Relaxed surfaces of Dy2FeSbO7 (Imma)

Miller indices refer to the conventional cell with roughly a = 7.3 Å, b = 7.4 Å, c = 10.3 Å. A slab's termination, or an adsorbate's site, needn't be the most stable one. Unless it was free, the lattice is the bulk crystal's, which may come from another functional.

A (101) slab (8 Dy, 4 Fe, 28 O and 4 Sb atoms), relaxed in r2SCAN+U with the first 22 atoms held:
44
Lattice="7.2277 0 0 -3.5366 6.3033 0 0 0 27.0807" pbc="T T F"
O 5.389 1.373 10.182
O 3.983 4.016 10.182
O -0.252 4.083 10.182
Fe 0.014 2.108 10.644
Sb 3.627 2.108 10.644
Sb -1.755 5.26 10.644
Dy 1.859 5.26 10.644
O 0.279 0.133 11.105
O 3.272 0.2 11.106
O 1.866 2.843 11.105
O 3.933 2.226 12.58
O -0.244 2.259 12.627
O -1.707 4.936 12.58
O 1.858 5.261 12.837
Dy 0 0 13.579
Dy 3.614 0 13.579
Fe -1.768 3.152 13.579
Dy 1.846 3.152 13.579
O 1.833 1.043 14.321
O 3.935 4.044 14.53
O 5.398 1.368 14.578
O -0.242 4.078 14.578
O 1.87 3.049 6.847
O 3.435 0.157 6.917
O -1.777 3.183 7.034
Fe 1.957 1.236 7.641
Dy 0.046 4.244 7.667
Dy 3.616 4.044 7.765
Dy 5.306 1.162 7.854
O 1.971 5.336 8.477
O 0.269 1.783 8.586
O 3.364 2.021 8.736
O -1.857 5.638 8.699
O 0.178 6.244 15.77
O 1.861 3.423 16.07
O 3.461 6.157 16.073
Fe 3.782 4.133 16.388
Sb 5.356 0.919 16.534
Dy 1.779 1.074 16.498
Sb 0.128 4.333 16.534
O 3.966 2.215 17.04
O -0.294 2.288 16.995
O -1.682 4.913 17.038
O 1.37 5.544 17.732

A (101) slab with OH added as an adsorbate (8 Dy, 4 Fe, 1 H, 29 O and 4 Sb atoms, net moment 3 μB), relaxed in r2SCAN+U with the first 11 atoms held:
46
Lattice="7.2277 0 0 -3.5366 6.3033 0 0 0 27.0807" pbc="T T F"
O 1.37 5.544 6.848
O 3.966 2.215 7.54
O -1.682 4.913 7.542
O -0.294 2.288 7.585
Sb 5.356 0.919 8.046
Sb 0.128 4.333 8.047
Dy 1.779 1.074 8.082
Fe 3.782 4.133 8.192
O 1.861 3.423 8.51
O 3.461 6.157 8.507
O 0.178 6.244 8.81
O 5.464 1.358 9.985
O -0.207 4.039 9.992
O 3.966 4.042 10.067
O 1.739 1.087 10.227
Dy 7.168 0.042 10.999
Fe -1.726 3.131 10.987
Dy 1.776 3.165 10.995
Dy 0.001 6.295 11.041
O 1.828 5.262 11.727
O 3.931 2.211 11.973
O -0.253 2.257 11.975
O -1.694 4.917 12.045
O 0.253 0.13 13.447
O 3.279 0.194 13.522
O 1.852 2.837 13.456
Fe 0.014 2.08 13.93
Sb 3.626 2.124 13.898
Sb -1.775 5.279 13.999
Dy 1.871 5.267 13.95
O 5.385 1.423 14.431
O 3.959 4.023 14.425
O -0.306 4.033 14.453
O 3.286 2.002 15.83
O 0.361 1.825 15.94
O -1.863 5.705 15.914
O 1.795 5.246 16.077
Fe 1.935 1.209 16.842
Dy 0.069 3.951 16.772
Dy 5.272 1.045 16.874
Dy 3.605 4.196 16.98
O 5.432 3.121 17.504
O 3.214 0.371 17.719
O 1.871 2.879 17.709
O 3.303 6.155 18.128
H -0.008 0.111 18.97

A (101) slab with O added as an adsorbate (8 Dy, 4 Fe, 29 O and 4 Sb atoms, net moment 2 μB), relaxed in r2SCAN+U with the first 11 atoms held:
45
Lattice="7.2277 0 0 -3.5366 6.3033 0 0 0 27.0807" pbc="T T F"
O 1.37 5.544 6.848
O 3.966 2.215 7.54
O -1.682 4.913 7.542
O -0.294 2.288 7.585
Sb 5.356 0.919 8.046
Sb 0.128 4.333 8.047
Dy 1.779 1.074 8.082
Fe 3.782 4.133 8.192
O 1.861 3.423 8.51
O 3.461 6.157 8.507
O 0.178 6.244 8.81
O 5.453 1.352 9.99
O -0.201 4.035 9.99
O 3.957 4.034 10.066
O 1.747 1.095 10.231
Dy 3.567 0.029 11.043
Dy 7.178 0.037 11.002
Fe -1.73 3.126 10.985
Dy 1.776 3.175 11.004
O 1.837 5.272 11.757
O 3.946 2.229 12.01
O -0.254 2.251 11.965
O -1.696 4.917 12.01
O 0.26 0.122 13.439
O 1.852 2.867 13.437
O 3.28 0.197 13.486
Fe 0.015 2.081 13.906
Sb 3.595 2.126 13.945
Sb -1.754 5.269 13.945
Dy 1.869 5.265 13.979
O -0.275 4.05 14.424
O 5.368 1.418 14.459
O 3.976 4.033 14.46
O 0.375 1.87 15.843
O 3.207 1.928 15.844
O -1.79 5.689 15.854
O 1.847 5.259 16.173
Dy 5.156 1.114 16.836
Dy 0.13 3.893 16.776
Dy 3.829 4.485 16.944
Fe 1.758 1.104 16.99
O 5.445 3.154 17.462
O 0.369 0.226 17.804
O 3.201 0.321 17.754
O 1.759 2.702 17.804

A (101) slab with O added as an adsorbate (8 Dy, 4 Fe, 29 O and 4 Sb atoms), relaxed in r2SCAN+U with the first 11 atoms held:
45
Lattice="7.2277 0 0 -3.5366 6.3033 0 0 0 27.0807" pbc="T T F"
O 1.37 5.544 6.848
O 3.966 2.215 7.54
O -1.682 4.913 7.542
O -0.294 2.288 7.585
Sb 5.356 0.919 8.046
Sb 0.128 4.333 8.047
Dy 1.779 1.074 8.082
Fe 3.782 4.133 8.192
O 1.861 3.423 8.51
O 3.461 6.157 8.507
O 0.178 6.244 8.81
O 5.465 1.355 9.989
O -0.21 4.039 9.99
O 3.971 4.045 10.064
O 1.736 1.081 10.227
Dy 7.165 0.055 11.021
Fe -1.726 3.13 10.988
Dy 1.778 3.164 10.979
Dy -0.005 6.28 11.037
O 1.83 5.255 11.734
O 3.892 2.216 11.944
O -0.245 2.265 11.98
O -1.69 4.899 12.059
O 0.27 0.132 13.458
O 3.276 0.189 13.508
O 1.84 2.828 13.5
Sb 3.614 2.109 13.866
Fe 0.012 2.089 13.961
Dy 1.851 5.239 13.954
Sb -1.769 5.273 14.015
O 5.38 1.42 14.326
O 3.961 3.996 14.398
O -0.262 4.066 14.487
O 3.351 1.941 15.828
O -1.86 5.676 15.919
O 0.199 1.799 15.981
O 1.972 5.353 16.09
Dy 5.337 1.178 16.666
Dy 3.604 4.026 16.827
Fe 1.821 1.298 16.917
Dy 0.041 4.168 16.916
O 5.439 3.141 17.533
O 1.845 3.095 17.696
O 0.207 6.251 17.826
O 2.409 0.199 18.374

A (101) slab with O added as an adsorbate (8 Dy, 4 Fe, 29 O and 4 Sb atoms, net moment 4 μB), relaxed in r2SCAN+U with the first 11 atoms held:
45
Lattice="7.2277 0 0 -3.5366 6.3033 0 0 0 27.0807" pbc="T T F"
O 1.37 5.544 6.848
O 3.966 2.215 7.54
O -1.682 4.913 7.542
O -0.294 2.288 7.585
Sb 5.356 0.919 8.046
Sb 0.128 4.333 8.047
Dy 1.779 1.074 8.082
Fe 3.782 4.133 8.192
O 1.861 3.423 8.51
O 3.461 6.157 8.507
O 0.178 6.244 8.81
O 5.461 1.356 9.986
O -0.203 4.039 9.992
O 3.961 4.037 10.067
O 1.742 1.09 10.229
Dy 3.546 0.002 11.04
Dy 7.169 0.049 11.007
Fe -1.727 3.128 10.988
Dy 1.781 3.171 10.993
O 1.83 5.267 11.742
O 3.939 2.211 11.984
O -0.253 2.259 11.974
O -1.695 4.916 12.035
O 0.25 0.126 13.441
O 1.855 2.853 13.437
O 3.276 0.197 13.513
Fe 0.022 2.092 13.928
Sb 3.611 2.119 13.911
Sb -1.773 5.276 13.982
Dy 1.869 5.255 13.96
O 5.378 1.421 14.441
O 3.967 4.013 14.433
O -0.283 4.06 14.453
O 3.255 1.99 15.844
O 0.396 1.886 15.873
O -1.868 5.677 15.888
O 1.874 5.265 16.125
Dy 5.257 1.083 16.796
Dy 0.099 3.983 16.812
Fe 1.862 1.128 16.902
Dy 3.629 4.115 16.938
O 5.463 3.11 17.49
O 0.34 0.195 17.741
O 3.284 0.293 17.658
O 1.872 2.883 17.73

A (101) slab with O added as an adsorbate (8 Dy, 4 Fe, 29 O and 4 Sb atoms), relaxed in r2SCAN+U with the first 11 atoms held:
45
Lattice="7.2277 0 0 -3.5366 6.3033 0 0 0 27.0807" pbc="T T F"
O 1.37 5.544 6.848
O 3.966 2.215 7.54
O -1.682 4.913 7.542
O -0.294 2.288 7.585
Sb 5.356 0.919 8.046
Sb 0.128 4.333 8.047
Dy 1.779 1.074 8.082
Fe 3.782 4.133 8.192
O 1.861 3.423 8.51
O 3.461 6.157 8.507
O 0.178 6.244 8.81
O 5.476 1.373 9.988
O -0.214 4.019 9.99
O 3.952 4.043 10.064
O 1.73 1.095 10.224
Dy 3.539 0.003 11.045
Dy 7.179 0.028 11.003
Fe -1.754 3.143 10.99
Dy 1.8 3.169 10.989
O 1.831 5.263 11.695
O 3.904 2.218 11.956
O -0.274 2.28 12.047
O -1.717 4.937 12.002
O 0.268 0.159 13.421
O 1.83 2.818 13.428
O 3.274 0.192 13.483
Fe 0.002 2.106 13.931
Sb 3.612 2.112 13.901
Dy 1.853 5.238 13.924
Sb -1.784 5.279 13.966
O 5.403 1.402 14.324
O 3.943 4.022 14.334
O -0.287 4.067 14.389
O 0.314 1.909 15.67
O 3.339 1.956 15.81
O -1.844 5.644 15.874
O 1.902 5.24 16.027
Dy 5.384 1.068 16.763
Dy 3.567 4.056 16.928
Dy 0.03 4.228 16.879
Fe 1.968 1.076 17.051
O 5.469 3.117 17.448
O 0.228 0.098 17.702
O 3.532 0.09 17.665
O 1.795 2.922 17.696

A (101) slab with O added as an adsorbate (8 Dy, 4 Fe, 29 O and 4 Sb atoms, net moment 2 μB), relaxed in r2SCAN+U with the first 11 atoms held:
45
Lattice="7.2277 0 0 -3.5366 6.3033 0 0 0 27.0807" pbc="T T F"
O 1.37 5.544 6.848
O 3.966 2.215 7.54
O -1.682 4.913 7.542
O -0.294 2.288 7.585
Sb 5.356 0.919 8.046
Sb 0.128 4.333 8.047
Dy 1.779 1.074 8.082
Fe 3.782 4.133 8.192
O 1.861 3.423 8.51
O 3.461 6.157 8.507
O 0.178 6.244 8.81
O 5.451 1.355 9.991
O -0.202 4.028 9.986
O 3.954 4.024 10.067
O 1.749 1.101 10.228
Dy 7.18 0.05 11
Dy 3.578 0.055 11.042
Fe -1.733 3.125 10.986
Dy 1.783 3.179 10.997
O 1.839 5.276 11.732
O 3.956 2.225 12.038
O -0.25 2.265 11.97
O -1.698 4.94 11.983
O 0.262 0.141 13.448
O 1.855 2.843 13.448
O 3.287 0.195 13.512
Fe 0.032 2.117 13.913
Sb -1.772 5.255 13.913
Sb 3.602 2.11 13.989
Dy 1.855 5.249 13.955
O 3.953 4.025 14.426
O -0.277 4.059 14.409
O 5.405 1.453 14.46
O -1.812 5.624 15.808
O 0.408 1.965 15.945
O 3.21 1.983 15.917
O 1.841 5.336 16.095
Dy 5.634 1.164 16.81
Dy -0.051 4.353 16.827
Dy 3.68 4.286 16.926
Fe 1.742 0.997 16.961
O -1.763 3.2 17.492
O 0.236 0.128 17.746
O 3.131 0.15 17.756
O 1.792 3.077 17.813

A (101) slab with O added as an adsorbate (8 Dy, 4 Fe, 29 O and 4 Sb atoms, net moment 2 μB), relaxed in r2SCAN+U with the first 11 atoms held:
45
Lattice="7.2277 0 0 -3.5366 6.3033 0 0 0 27.0807" pbc="T T F"
O 1.37 5.544 6.848
O 3.966 2.215 7.54
O -1.682 4.913 7.542
O -0.294 2.288 7.585
Sb 5.356 0.919 8.046
Sb 0.128 4.333 8.047
Dy 1.779 1.074 8.082
Fe 3.782 4.133 8.192
O 1.861 3.423 8.51
O 3.461 6.157 8.507
O 0.178 6.244 8.81
O 5.458 1.359 9.987
O -0.209 4.041 9.993
O 3.959 4.043 10.065
O 1.74 1.088 10.229
Dy 3.538 0.009 11.039
Dy 7.163 0.047 11
Fe -1.739 3.14 10.985
Dy 1.766 3.173 11.002
O 1.816 5.277 11.735
O 3.921 2.222 11.983
O -0.266 2.266 11.971
O -1.704 4.924 12.038
O 0.251 0.144 13.446
O 1.837 2.866 13.449
O 3.259 0.205 13.513
Fe -0.001 2.093 13.912
Sb 3.608 2.133 13.913
Sb -1.782 5.291 13.989
Dy 1.851 5.273 13.956
O 5.381 1.41 14.409
O 3.956 4.041 14.42
O -0.322 4.044 14.462
O 3.266 1.993 15.808
O 0.307 1.842 15.942
O -1.863 5.7 15.914
O 1.77 5.242 16.097
Dy 5.247 1.078 16.822
Dy 0.029 3.971 16.807
Dy 3.577 4.156 16.927
Fe 1.812 1.153 16.959
O 5.386 3.136 17.493
O 1.817 2.895 17.742
O 0.021 0.092 17.809
O 3.223 0.374 17.758

A (101) slab with O2H added as an adsorbate (8 Dy, 4 Fe, 1 H, 30 O and 4 Sb atoms, net moment 1 μB), relaxed in r2SCAN+U with the first 11 atoms held:
47
Lattice="7.2277 0 0 -3.5366 6.3033 0 0 0 27.0807" pbc="T T F"
O 1.37 5.544 6.848
O 3.966 2.215 7.54
O -1.682 4.913 7.542
O -0.294 2.288 7.585
Sb 5.356 0.919 8.046
Sb 0.128 4.333 8.047
Dy 1.779 1.074 8.082
Fe 3.782 4.133 8.192
O 1.861 3.423 8.51
O 3.461 6.157 8.507
O 0.178 6.244 8.81
O 5.462 1.356 9.985
O -0.206 4.038 9.991
O 3.962 4.041 10.066
O 1.741 1.089 10.229
Dy 3.545 0 11.044
Dy 7.172 0.036 10.996
Fe -1.731 3.132 10.984
Dy 1.775 3.166 11.001
O 1.831 5.264 11.739
O 3.93 2.216 11.978
O -0.257 2.257 11.968
O -1.695 4.918 12.034
O 0.264 0.138 13.444
O 3.284 0.191 13.51
O 1.846 2.84 13.455
Fe 0.009 2.079 13.908
Sb 3.623 2.129 13.908
Sb -1.769 5.279 13.986
Dy 1.879 5.271 13.961
O 5.391 1.412 14.418
O -0.309 4.024 14.444
O 3.955 4.039 14.41
O 3.279 1.981 15.81
O 0.3 1.807 15.946
O -1.829 5.691 15.905
O 1.755 5.248 16.11
Dy 5.167 1.068 16.838
Dy 0.024 3.944 16.765
Fe 1.814 1.157 16.923
Dy 3.553 4.164 17.007
O 5.39 3.119 17.489
O 1.811 2.875 17.739
O 3.17 0.352 17.811
O -0.032 0.114 17.874
O 3.766 5.485 19.012
H -2.557 5.661 19.316

A (101) slab with O2H added as an adsorbate (8 Dy, 4 Fe, 1 H, 30 O and 4 Sb atoms, net moment 1 μB), relaxed in r2SCAN+U with the first 11 atoms held:
47
Lattice="7.2277 0 0 -3.5366 6.3033 0 0 0 27.0807" pbc="T T F"
O 1.37 5.544 6.848
O 3.966 2.215 7.54
O -1.682 4.913 7.542
O -0.294 2.288 7.585
Sb 5.356 0.919 8.046
Sb 0.128 4.333 8.047
Dy 1.779 1.074 8.082
Fe 3.782 4.133 8.192
O 1.861 3.423 8.51
O 3.461 6.157 8.507
O 0.178 6.244 8.81
O 5.464 1.356 9.985
O -0.207 4.04 9.991
O 3.965 4.042 10.066
O 1.74 1.086 10.228
Dy 7.167 0.041 10.998
Fe -1.728 3.13 10.986
Dy 1.779 3.164 11.001
Dy 0.001 6.293 11.041
O 1.828 5.263 11.734
O 3.928 2.212 11.973
O -0.25 2.26 11.969
O -1.698 4.91 12.044
O 0.261 0.133 13.446
O 3.274 0.187 13.519
O 1.854 2.843 13.453
Fe 0.015 2.086 13.918
Sb 3.631 2.119 13.902
Sb -1.78 5.281 13.997
Dy 1.865 5.274 13.956
O 5.401 1.402 14.39
O 3.958 4.028 14.434
O -0.324 4.038 14.466
O 3.307 1.961 15.806
O 0.344 1.843 15.925
O -1.891 5.693 15.934
O 1.772 5.217 16.097
Dy 0.039 3.956 16.794
Dy 5.257 1.023 16.873
Fe 1.85 1.149 16.909
Dy 3.573 4.082 16.92
O 5.417 3.092 17.509
O 3.209 0.336 17.76
O 1.831 2.85 17.758
O 3.663 6.218 17.902
O 6.202 0.179 18.959
H 6.682 0.796 19.529

A (101) slab with O2H added as an adsorbate (8 Dy, 4 Fe, 1 H, 30 O and 4 Sb atoms, net moment 3 μB), relaxed in r2SCAN+U with the first 11 atoms held:
47
Lattice="7.2277 0 0 -3.5366 6.3033 0 0 0 27.0807" pbc="T T F"
O 1.37 5.544 6.848
O 3.966 2.215 7.54
O -1.682 4.913 7.542
O -0.294 2.288 7.585
Sb 5.356 0.919 8.046
Sb 0.128 4.333 8.047
Dy 1.779 1.074 8.082
Fe 3.782 4.133 8.192
O 1.861 3.423 8.51
O 3.461 6.157 8.507
O 0.178 6.244 8.81
O 5.46 1.354 9.988
O -0.203 4.036 9.99
O 3.959 4.036 10.067
O 1.741 1.092 10.231
Dy 3.553 0.013 11.04
Dy 7.167 0.049 11.003
Fe -1.726 3.127 10.985
Dy 1.775 3.172 11
O 1.829 5.268 11.751
O 3.942 2.213 11.989
O -0.255 2.264 11.982
O -1.694 4.921 12.017
O 0.244 0.126 13.436
O 1.854 2.851 13.442
O 3.271 0.199 13.511
Fe 0.027 2.103 13.945
Sb 3.615 2.116 13.917
Sb -1.787 5.271 13.953
Dy 1.879 5.257 13.971
O 3.96 4.012 14.424
O 5.379 1.426 14.456
O -0.295 4.072 14.466
O 3.205 2.004 15.846
O 0.383 1.831 15.872
O -1.832 5.691 15.857
O 1.878 5.263 16.144
Fe 1.853 1.085 16.837
Dy 5.49 1.115 16.84
Dy -0.107 4.343 16.814
Dy 3.437 3.939 17.006
O 5.405 3.186 17.441
O 3.33 0.224 17.597
O 0.439 0.135 17.825
O 1.743 2.766 17.831
H 0.418 1.804 18.747
O -0.228 1.046 18.76

A (101) slab with O2H added as an adsorbate (8 Dy, 4 Fe, 1 H, 30 O and 4 Sb atoms, net moment 3 μB), relaxed in r2SCAN+U with the first 11 atoms held:
47
Lattice="7.2277 0 0 -3.5366 6.3033 0 0 0 27.0807" pbc="T T F"
O 1.37 5.544 6.848
O 3.966 2.215 7.54
O -1.682 4.913 7.542
O -0.294 2.288 7.585
Sb 5.356 0.919 8.046
Sb 0.128 4.333 8.047
Dy 1.779 1.074 8.082
Fe 3.782 4.133 8.192
O 1.861 3.423 8.51
O 3.461 6.157 8.507
O 0.178 6.244 8.81
O 5.461 1.357 9.985
O -0.203 4.039 9.992
O 3.96 4.038 10.066
O 1.744 1.09 10.229
Dy 7.171 0.043 11.004
Fe -1.727 3.131 10.986
Dy 1.784 3.17 10.998
Dy 0.009 6.302 11.044
O 1.83 5.267 11.747
O 3.943 2.218 11.985
O -0.253 2.252 11.964
O -1.699 4.915 12.035
O 0.247 0.123 13.441
O 1.857 2.849 13.442
O 3.276 0.199 13.504
Fe 0.014 2.084 13.907
Sb 3.615 2.123 13.911
Sb -1.772 5.276 13.987
Dy 1.872 5.269 13.971
O -0.288 4.042 14.424
O 3.959 4.02 14.447
O 5.371 1.422 14.457
O 0.396 1.859 15.849
O 3.245 1.963 15.843
O -1.822 5.695 15.889
O 1.812 5.276 16.139
Fe 1.84 1.173 16.837
Dy 0.085 3.914 16.762
Dy 5.116 1.056 16.867
Dy 3.62 4.188 16.993
O 5.435 3.094 17.456
O 1.869 2.909 17.69
O 3.146 0.327 17.783
O 0.235 0.38 17.806
O -2.884 5.652 18.763
H -1.914 5.841 18.794

A (101) slab with O2H added as an adsorbate (8 Dy, 4 Fe, 1 H, 30 O and 4 Sb atoms, net moment 1 μB), relaxed in r2SCAN+U with the first 11 atoms held:
47
Lattice="7.2277 0 0 -3.5366 6.3033 0 0 0 27.0807" pbc="T T F"
O 1.37 5.544 6.848
O 3.966 2.215 7.54
O -1.682 4.913 7.542
O -0.294 2.288 7.585
Sb 5.356 0.919 8.046
Sb 0.128 4.333 8.047
Dy 1.779 1.074 8.082
Fe 3.782 4.133 8.192
O 1.861 3.423 8.51
O 3.461 6.157 8.507
O 0.178 6.244 8.81
O 5.477 1.373 9.987
O -0.214 4.015 9.99
O 3.951 4.043 10.063
O 1.727 1.096 10.225
Dy 3.54 0.008 11.046
Dy 7.178 0.024 11.002
Fe -1.76 3.145 10.987
Dy 1.788 3.166 10.998
O 1.83 5.262 11.701
O 3.902 2.216 11.948
O -1.717 4.944 11.99
O -0.284 2.279 12.052
O 0.271 0.166 13.418
O 1.825 2.803 13.429
O 3.279 0.191 13.479
Fe -0.002 2.09 13.942
Sb 3.612 2.117 13.894
Dy 1.861 5.246 13.931
Sb -1.78 5.272 13.954
O 5.393 1.405 14.339
O 3.931 4.032 14.293
O -0.284 4.048 14.373
O 0.295 1.899 15.709
O 3.325 1.983 15.808
O -1.833 5.643 15.841
O 1.856 5.275 16.042
Dy 5.258 1.078 16.81
Dy -0.014 4.211 16.833
Fe 1.916 1.121 16.962
Dy 3.529 4.129 17.002
O 5.424 3.136 17.454
O 3.411 0.09 17.703
O 1.76 2.948 17.68
O 0.099 0.205 17.802
O 3.931 5.57 18.926
H -2.363 5.684 19.167

A (101) slab with O2H added as an adsorbate (8 Dy, 4 Fe, 1 H, 30 O and 4 Sb atoms, net moment 1 μB), relaxed in r2SCAN+U with the first 11 atoms held:
47
Lattice="7.2277 0 0 -3.5366 6.3033 0 0 0 27.0807" pbc="T T F"
O 1.37 5.544 6.848
O 3.966 2.215 7.54
O -1.682 4.913 7.542
O -0.294 2.288 7.585
Sb 5.356 0.919 8.046
Sb 0.128 4.333 8.047
Dy 1.779 1.074 8.082
Fe 3.782 4.133 8.192
O 1.861 3.423 8.51
O 3.461 6.157 8.507
O 0.178 6.244 8.81
O 5.458 1.357 9.987
O -0.208 4.04 9.993
O 3.959 4.045 10.065
O 1.74 1.088 10.23
Dy 3.539 0.01 11.041
Dy 7.164 0.041 10.998
Fe -1.739 3.14 10.983
Dy 1.761 3.171 11.004
O 1.817 5.274 11.742
O 3.92 2.223 11.979
O -0.267 2.263 11.968
O -1.702 4.927 12.035
O 0.251 0.142 13.447
O 3.262 0.206 13.512
O 1.834 2.857 13.457
Fe -0.005 2.084 13.908
Sb 3.611 2.138 13.908
Sb -1.779 5.289 13.988
Dy 1.864 5.275 13.962
O 5.375 1.409 14.416
O -0.322 4.029 14.444
O 3.953 4.045 14.406
O 3.266 2.004 15.81
O -1.826 5.703 15.906
O 0.283 1.81 15.951
O 1.746 5.245 16.112
Dy 5.163 1.076 16.833
Dy 0.007 3.939 16.768
Fe 1.805 1.171 16.927
Dy 3.545 4.171 16.991
O 5.367 3.133 17.499
O 1.788 2.886 17.737
O 3.168 0.392 17.811
O -0.054 0.13 17.873
O 3.674 5.49 19.009
H -2.667 5.654 19.364

A (101) slab with O2H added as an adsorbate (8 Dy, 4 Fe, 1 H, 30 O and 4 Sb atoms, net moment 1 μB), relaxed in r2SCAN+U with the first 11 atoms held:
47
Lattice="7.2277 0 0 -3.5366 6.3033 0 0 0 27.0807" pbc="T T F"
O 1.37 5.544 6.848
O 3.966 2.215 7.54
O -1.682 4.913 7.542
O -0.294 2.288 7.585
Sb 5.356 0.919 8.046
Sb 0.128 4.333 8.047
Dy 1.779 1.074 8.082
Fe 3.782 4.133 8.192
O 1.861 3.423 8.51
O 3.461 6.157 8.507
O 0.178 6.244 8.81
O 5.472 1.372 9.989
O -0.214 4.021 9.992
O 3.947 4.046 10.063
O 1.729 1.095 10.225
Dy 3.535 0.02 11.041
Dy 7.169 0.035 11.005
Fe -1.762 3.15 10.987
Dy 1.775 3.173 11.001
O 1.815 5.276 11.706
O 3.902 2.22 11.956
O -0.289 2.288 12.044
O -1.728 4.953 11.996
O 0.255 0.172 13.427
O 1.821 2.828 13.428
O 3.255 0.207 13.486
Fe -0.015 2.096 13.948
Sb 3.601 2.125 13.897
Dy 1.84 5.248 13.932
Sb -1.791 5.281 13.957
O 3.931 4.034 14.31
O 5.379 1.405 14.356
O -0.298 4.06 14.379
O 0.302 1.927 15.739
O 3.306 1.995 15.813
O -1.852 5.648 15.849
O 1.841 5.275 16.043
Dy 5.251 1.086 16.81
Dy -0.032 4.222 16.841
Fe 1.904 1.114 16.969
Dy 3.524 4.128 16.959
O 5.395 3.154 17.47
O 3.399 0.117 17.715
O 1.721 2.956 17.676
O 0.059 0.215 17.803
O 3.776 5.556 18.918
H -2.555 5.672 19.267

A (101) slab (8 Dy, 4 Fe, 28 O and 4 Sb atoms), relaxed in r2SCAN+U with the first 11 atoms held:
44
Lattice="7.2277 0 0 -3.5366 6.3033 0 0 0 27.0807" pbc="T T F"
O 1.37 5.544 6.848
O 3.966 2.215 7.54
O -1.682 4.913 7.542
O -0.294 2.288 7.585
Sb 5.356 0.919 8.046
Sb 0.128 4.333 8.047
Dy 1.779 1.074 8.082
Fe 3.782 4.133 8.192
O 1.861 3.423 8.51
O 3.461 6.157 8.507
O 0.178 6.244 8.81
O 5.468 1.359 9.986
O -0.21 4.044 9.993
O 3.972 4.058 10.065
O 1.729 1.081 10.229
Dy 7.149 0.07 11.026
Fe -1.73 3.137 10.986
Dy 1.744 3.166 10.994
Dy -0.023 6.281 11.03
O 1.807 5.272 11.746
O 3.878 2.201 11.917
O -0.269 2.277 11.997
O -1.687 4.909 12.069
O 0.26 0.147 13.459
O 3.248 0.207 13.541
O 1.826 2.855 13.474
Sb 3.606 2.13 13.828
Fe 0.013 2.089 14.02
Sb -1.788 5.284 14.024
Dy 1.84 5.255 13.955
O 5.361 1.426 14.342
O 3.951 4.009 14.349
O -0.276 4.093 14.536
O 3.323 2.022 15.772
O -1.962 5.639 15.948
O 0.241 1.762 15.989
O 1.961 5.344 16.111
Dy 5.256 1.17 16.683
Dy 3.584 4.02 16.795
Fe 1.942 1.244 16.919
Dy 0.021 4.247 16.935
O 5.424 3.173 17.537
O 3.421 0.168 17.636
O 1.837 3.035 17.725

A (101) slab with OH added as an adsorbate (8 Dy, 4 Fe, 1 H, 29 O and 4 Sb atoms, net moment 3 μB), relaxed in r2SCAN+U with the first 14 atoms held:
46
Lattice="7.2277 0 0 -3.5366 6.3033 0 0 0 27.0807" pbc="T T F"
O 1.87 3.049 6.848
O 3.435 0.157 6.917
O -1.777 3.183 7.035
Fe 1.957 1.236 7.642
Dy 0.046 4.244 7.668
Dy 3.616 4.044 7.766
Dy 5.306 1.162 7.854
O 1.971 5.336 8.477
O 0.269 1.783 8.586
O 3.364 2.021 8.737
O -1.857 5.638 8.7
O 5.389 1.373 10.183
O 3.983 4.016 10.182
O -0.252 4.083 10.183
Fe 0.037 2.085 10.59
Dy 1.87 5.245 10.631
Sb -1.763 5.28 10.603
Sb 3.648 2.123 10.707
O 0.279 0.137 11.137
O 3.279 0.208 11.066
O 1.872 2.827 11.085
O 3.931 2.226 12.635
O -0.247 2.269 12.569
O -1.702 4.927 12.566
O 1.849 5.268 12.842
Dy -0.009 6.278 13.502
Dy 7.188 0.069 13.56
Fe -1.695 3.131 13.619
Dy 1.834 3.181 13.625
O 1.747 1.1 14.395
O 5.56 1.374 14.586
O -0.153 3.994 14.573
O 3.979 4.044 14.61
O 0.245 6.223 15.663
O 1.924 3.53 16.068
O 3.414 6.081 16.09
Sb 5.357 0.93 16.5
Dy 1.81 1.063 16.544
Fe 3.743 4.178 16.481
Sb 0.134 4.344 16.512
O 3.947 2.219 16.872
O -1.686 4.947 16.862
O -0.237 2.288 17.005
O 1.132 5.68 17.814
O 3.371 4.386 18.193
H 2.511 4.883 18.244

A (101) slab with OH added as an adsorbate (8 Dy, 4 Fe, 1 H, 29 O and 4 Sb atoms, net moment 1 μB), relaxed in r2SCAN+U with the first 14 atoms held:
46
Lattice="7.2277 0 0 -3.5366 6.3033 0 0 0 27.0807" pbc="T T F"
O 1.87 3.049 6.848
O 3.435 0.157 6.917
O -1.777 3.183 7.035
Fe 1.957 1.236 7.642
Dy 0.046 4.244 7.668
Dy 3.616 4.044 7.766
Dy 5.306 1.162 7.854
O 1.971 5.336 8.477
O 0.269 1.783 8.586
O 3.364 2.021 8.737
O -1.857 5.638 8.7
O 5.389 1.373 10.183
O 3.983 4.016 10.182
O -0.252 4.083 10.183
Fe 0.039 2.081 10.578
Dy 1.87 5.245 10.631
Sb -1.765 5.28 10.605
Sb 3.646 2.126 10.707
O 0.274 0.138 11.132
O 3.271 0.215 11.061
O 1.868 2.835 11.072
O 3.928 2.237 12.631
O -0.22 2.262 12.579
O -1.707 4.923 12.562
O 1.858 5.257 12.842
Dy 0.01 6.282 13.511
Dy -0.036 0.073 13.563
Fe -1.685 3.123 13.618
Dy 1.784 3.158 13.605
O 1.772 1.075 14.386
O 5.547 1.368 14.57
O -0.165 4.002 14.564
O 4.025 4.022 14.649
O 0.295 6.194 15.658
O 1.898 3.47 16.052
O 3.452 6.125 16.084
Sb 5.389 0.918 16.501
Dy 1.826 1.05 16.541
Fe 3.798 4.142 16.502
Sb 0.163 4.329 16.514
O 3.972 2.153 16.933
O -1.612 4.964 16.932
O -0.254 2.291 16.983
O 1.203 5.649 17.792
O 3.362 4.382 18.205
H 2.495 4.905 18.204
